Relaxed structures: F-43m TiCoSb(110) on Pm-3m Ca3PN(110)

4 cells of TiCoSb(110) on 3 of Ca3PN(110), with [1-10] along [1-11]; the film is strained by −1.5% and −1.5% in the plane and +1.1% along its normal. The learned potential PET-MAD placed the film on the substrate, for up to three pairs of terminations. DFT then relaxed up to 6 Å on each side of the interface, with the rest of the substrate held and the rest of the film rigid, and the same atoms of each slab alone.

The interface (63 Ca, 44 Co, 21 N, 21 P, 44 Sb and 44 Ti atoms), relaxed in r2SCAN+rVV10:
237
Lattice="4.6974 6.6432 0 -9.3948 6.6432 0 0 0 60.48" pbc="T T F"
Ca -7.052 5.434 7.415
Ca -2.354 5.434 7.415
Ca 2.343 5.434 7.415
Ca -0.003 3.083 8.45
Ca -4.7 9.726 8.45
Ca -0.003 9.726 8.45
N -2.353 3.471 8.475
N 2.345 3.471 8.475
N -2.353 10.114 8.475
P -4.705 6.525 8.761
P -0.007 6.525 8.761
P -4.705 13.168 8.761
Ca -7.046 8.063 9.938
Ca -2.349 8.063 9.938
Ca 2.348 8.064 9.938
Ca -2.349 4.696 10.442
Ca 2.348 4.696 10.442
Ca -2.349 11.339 10.442
Ca 0 0.044 11.842
N -7.048 6.624 11.831
N -2.351 6.624 11.831
N 2.346 6.624 11.831
Ca -4.698 6.687 11.842
Ca 0 6.687 11.842
P -0.007 3.273 11.904
P -4.704 9.916 11.904
P -0.007 9.916 11.904
Ca -2.349 1.661 13.485
Ca -7.046 4.982 13.485
Ca -2.349 4.982 13.485
Ca 2.349 4.982 13.485
Ca -7.046 8.304 13.485
Ca -2.349 8.304 13.485
P 0 0 15.146
Ca -4.697 3.322 15.146
N -2.349 3.322 15.146
Ca 0 3.322 15.146
N 2.349 3.322 15.146
P -4.697 6.643 15.146
P 0 6.643 15.146
Ca -4.697 9.965 15.146
N -2.349 9.965 15.146
Ca -2.349 1.661 16.807
Ca -7.046 4.982 16.807
Ca -2.349 4.982 16.807
Ca 2.349 4.982 16.807
Ca -7.046 8.304 16.807
Ca -2.349 8.304 16.807
Ca 0 0 18.468
P -4.697 3.322 18.468
P 0 3.322 18.468
N -7.046 6.643 18.468
Ca -4.697 6.643 18.468
N -2.349 6.643 18.468
Ca 0 6.643 18.468
N 2.349 6.643 18.468
P -4.697 9.965 18.468
Ca -2.349 1.661 20.128
Ca -7.046 4.982 20.128
Ca -2.349 4.982 20.128
Ca 2.349 4.982 20.128
Ca -7.046 8.304 20.128
Ca -2.349 8.304 20.128
P 0 0 21.789
Ca -4.697 3.322 21.789
N -2.349 3.322 21.789
Ca 0 3.322 21.789
N 2.349 3.322 21.789
P -4.697 6.643 21.789
P 0 6.643 21.789
Ca -4.697 9.965 21.789
N -2.349 9.965 21.789
Ca -2.349 1.661 23.45
Ca -7.046 4.982 23.45
Ca -2.349 4.982 23.45
Ca 2.349 4.982 23.45
Ca -7.046 8.304 23.45
Ca -2.349 8.304 23.45
P 0.017 3.462 24.912
P -4.621 9.762 24.933
P -0.08 9.982 24.864
Ca -4.737 6.653 24.952
Ca 0.086 6.566 25.15
N -7.081 6.655 25.131
N -2.321 6.521 25.212
N 2.397 6.528 25.161
Ca -0.058 0.512 25.333
Ca -2.663 4.663 26.502
Ca -2.243 11.349 26.522
Ca 2.938 4.805 26.702
Ca -2.608 8.253 26.766
Ca -6.833 8.223 26.91
P -4.699 6.431 27.935
P 0.082 0.325 28.263
N -2.498 9.965 28.447
N -6.559 10.065 28.613
Ca 2.062 8.043 28.741
Ca -4.524 9.093 29.195
Ca -7.076 5.407 29.437
Ca 0.841 2.926 29.481
P 0.006 6.297 29.871
Ca -1.04 9.019 29.892
Ca 3.383 5.213 30.012
N -3.367 3.123 30.09
Ca -3.238 5.42 30.054
Ti -3.249 2.756 31.876
Sb -0.978 1.111 32.029
Co 1.239 6.933 32.032
Sb -3.334 7.876 32.082
Co -3.537 10.444 32.145
Co -1.005 3.659 32.247
Sb 1.395 4.402 32.218
Sb -5.809 4.56 32.205
Ti -0.901 6.117 32.164
Ti -8.132 6.214 32.339
Co -5.755 7.062 32.264
Ti -5.725 9.471 32.341
Ti 0.048 2.875 34.227
Co -4.619 3.717 34.23
Sb -2.279 4.528 34.2
Ti -4.585 6.242 34.214
Ti 2.447 6.2 34.221
Co -2.217 7.038 34.243
Sb 0.153 7.88 34.163
Ti -2.242 9.499 34.23
Co 0.09 0.37 34.28
Co 2.487 3.684 34.339
Sb -6.96 7.863 34.324
Sb -4.591 11.174 34.305
Sb -1.074 1.212 36.341
Ti -3.426 2.877 36.302
Co -1.101 3.718 36.31
Sb -5.751 4.531 36.323
Sb 1.274 4.533 36.339
Ti -1.066 6.203 36.286
Co -5.767 7.027 36.348
Co 1.261 7.043 36.297
Sb -3.399 7.848 36.329
Co -3.412 10.352 36.344
Ti -8.113 6.19 36.356
Ti -5.757 9.513 36.366
Co 0.096 0.392 38.417
Ti 0.106 2.874 38.417
Co -4.602 3.713 38.417
Co 2.444 3.713 38.417
Sb -2.236 4.531 38.416
Ti -4.591 6.196 38.417
Ti 2.455 6.196 38.417
Co -2.253 7.035 38.417
Sb -6.934 7.852 38.416
Sb 0.112 7.852 38.416
Ti -2.243 9.518 38.417
Sb -4.585 11.174 38.416
Sb -1.062 1.209 40.503
Ti -3.417 2.874 40.504
Co -1.079 3.713 40.504
Sb -5.76 4.531 40.503
Sb 1.287 4.531 40.503
Ti -8.114 6.196 40.504
Ti -1.068 6.196 40.504
Co -5.776 7.035 40.504
Co 1.27 7.035 40.504
Sb -3.411 7.852 40.503
Ti -5.766 9.518 40.504
Co -3.428 10.356 40.504
Co 0.096 0.392 42.592
Ti 0.106 2.874 42.591
Co -4.602 3.713 42.592
Co 2.444 3.713 42.592
Sb -2.236 4.531 42.59
Ti -4.591 6.196 42.591
Ti 2.455 6.196 42.591
Co -2.253 7.035 42.592
Sb -6.934 7.852 42.59
Sb 0.112 7.852 42.59
Ti -2.243 9.518 42.591
Sb -4.585 11.174 42.59
Sb -1.062 1.209 44.678
Ti -3.417 2.874 44.678
Co -1.079 3.713 44.679
Sb -5.76 4.531 44.678
Sb 1.287 4.531 44.678
Ti -8.114 6.196 44.678
Ti -1.068 6.196 44.678
Co -5.776 7.035 44.679
Co 1.27 7.035 44.679
Sb -3.411 7.852 44.678
Ti -5.766 9.518 44.678
Co -3.428 10.356 44.679
Co 0.096 0.392 46.766
Ti 0.106 2.874 46.766
Co -4.602 3.713 46.766
Co 2.444 3.713 46.766
Sb -2.236 4.531 46.765
Ti -4.591 6.196 46.766
Ti 2.455 6.196 46.766
Co -2.253 7.035 46.766
Sb -6.934 7.852 46.765
Sb 0.112 7.852 46.765
Ti -2.243 9.518 46.766
Sb -4.585 11.174 46.765
Ti -3.41 2.871 48.821
Co -1.07 3.706 48.809
Ti -8.108 6.193 48.821
Ti -1.062 6.193 48.821
Co -5.768 7.027 48.809
Co 1.279 7.027 48.809
Ti -5.759 9.514 48.821
Co -3.419 10.349 48.809
Sb -1.054 1.203 48.86
Sb -5.752 4.525 48.86
Sb 1.294 4.525 48.86
Sb -3.403 7.846 48.86
Co 0.136 0.363 50.915
Co -4.561 3.684 50.915
Co 2.485 3.684 50.915
Sb -2.229 4.527 50.871
Co -2.212 7.006 50.915
Sb -6.926 7.849 50.871
Sb 0.12 7.849 50.871
Sb -4.578 11.171 50.871
Ti 0.113 2.87 50.988
Ti -4.585 6.192 50.988
Ti 2.461 6.192 50.988
Ti -2.236 9.514 50.988
Co -1.01 3.662 52.829
Co -5.707 6.984 52.829
Co 1.339 6.984 52.829
Co -3.359 10.306 52.829
Ti -3.343 2.827 52.869
Ti -8.041 6.148 52.869
Ti -0.994 6.148 52.869
Ti -5.692 9.47 52.869
Sb -0.961 1.136 53.175
Sb -5.659 4.458 53.175
Sb 1.388 4.458 53.175
Sb -3.31 7.779 53.175

The strained slab of F-43m TiCoSb(110) alone (44 Co, 44 Sb and 44 Ti atoms), relaxed in r2SCAN+rVV10:
132
Lattice="4.6974 6.6432 0 -9.3948 6.6432 0 0 0 34.56" pbc="T T F"
Sb -0.905 1.137 6.625
Sb -5.603 4.459 6.625
Sb 1.444 4.459 6.625
Sb -3.254 7.781 6.625
Ti -3.296 2.828 7.005
Co -1.002 3.697 7.03
Ti -7.994 6.15 7.005
Ti -0.947 6.15 7.005
Co -5.699 7.019 7.03
Co 1.347 7.019 7.03
Ti -5.645 9.471 7.005
Co -3.35 10.34 7.03
Co 0.144 0.396 8.912
Ti 0.091 2.925 8.863
Co -4.554 3.718 8.912
Co 2.493 3.718 8.912
Ti -4.607 6.247 8.863
Ti 2.439 6.247 8.863
Co -2.205 7.039 8.912
Ti -2.258 9.568 8.863
Sb -2.244 4.576 8.991
Sb -6.942 7.897 8.991
Sb 0.104 7.897 8.991
Sb -4.593 11.219 8.991
Sb -1.041 1.234 10.999
Ti -3.397 2.9 11.036
Co -1.066 3.743 11.037
Sb -5.738 4.555 10.999
Sb 1.308 4.555 10.999
Ti -8.094 6.221 11.036
Ti -1.048 6.221 11.036
Co -5.764 7.065 11.037
Co 1.282 7.065 11.037
Sb -3.389 7.877 10.999
Ti -5.745 9.543 11.036
Co -3.415 10.386 11.037
Co 0.107 0.423 13.108
Ti 0.118 2.906 13.107
Co -4.59 3.745 13.108
Co 2.456 3.745 13.108
Sb -2.225 4.562 13.106
Ti -4.58 6.228 13.107
Ti 2.466 6.228 13.107
Co -2.242 7.066 13.108
Sb -6.922 7.884 13.106
Sb 0.124 7.884 13.106
Ti -2.231 9.549 13.107
Sb -4.574 11.205 13.106
Sb -1.05 1.241 15.194
Ti -3.405 2.906 15.194
Co -1.067 3.745 15.195
Sb -5.748 4.562 15.194
Sb 1.298 4.562 15.194
Ti -8.103 6.227 15.194
Ti -1.057 6.228 15.194
Co -5.765 7.066 15.195
Co 1.281 7.066 15.195
Sb -3.399 7.884 15.194
Ti -5.754 9.549 15.194
Co -3.416 10.388 15.195
Co 0.107 0.423 17.282
Ti 0.118 2.906 17.282
Co -4.59 3.745 17.282
Co 2.456 3.745 17.282
Sb -2.225 4.562 17.281
Ti -4.58 6.228 17.282
Ti 2.466 6.228 17.282
Co -2.242 7.066 17.282
Sb -6.922 7.884 17.281
Sb 0.124 7.884 17.281
Ti -2.231 9.549 17.282
Sb -4.574 11.205 17.281
Sb -1.05 1.241 19.368
Ti -3.405 2.906 19.369
Co -1.067 3.745 19.37
Sb -5.748 4.562 19.368
Sb 1.298 4.562 19.368
Ti -8.103 6.227 19.369
Ti -1.057 6.228 19.369
Co -5.765 7.066 19.37
Co 1.281 7.066 19.37
Sb -3.399 7.884 19.368
Ti -5.754 9.549 19.369
Co -3.416 10.388 19.37
Co 0.107 0.423 21.457
Ti 0.118 2.906 21.456
Co -4.59 3.745 21.457
Co 2.456 3.745 21.457
Sb -2.225 4.562 21.456
Ti -4.58 6.228 21.456
Ti 2.466 6.228 21.456
Co -2.242 7.066 21.457
Sb -6.922 7.884 21.456
Sb 0.124 7.884 21.456
Ti -2.231 9.549 21.456
Sb -4.574 11.205 21.456
Ti -3.399 2.903 23.512
Co -1.058 3.737 23.499
Ti -8.096 6.224 23.512
Ti -1.05 6.224 23.512
Co -5.756 7.059 23.499
Co 1.29 7.059 23.499
Ti -5.747 9.546 23.512
Co -3.407 10.38 23.499
Sb -1.043 1.235 23.551
Sb -5.74 4.556 23.551
Sb 1.306 4.556 23.551
Sb -3.392 7.878 23.551
Co 0.148 0.394 25.605
Co -4.549 3.716 25.605
Co 2.497 3.716 25.605
Sb -2.217 4.559 25.561
Co -2.201 7.038 25.605
Sb -6.915 7.88 25.561
Sb 0.131 7.88 25.561
Sb -4.566 11.202 25.561
Ti 0.124 2.902 25.679
Ti -4.573 6.223 25.679
Ti 2.473 6.223 25.679
Ti -2.224 9.545 25.679
Co -0.998 3.694 27.519
Co -5.696 7.015 27.519
Co 1.351 7.016 27.519
Co -3.347 10.337 27.519
Ti -3.332 2.858 27.559
Ti -8.029 6.18 27.559
Ti -0.983 6.18 27.559
Ti -5.68 9.501 27.559
Sb -0.95 1.168 27.866
Sb -5.647 4.489 27.866
Sb 1.399 4.489 27.866
Sb -3.298 7.811 27.866
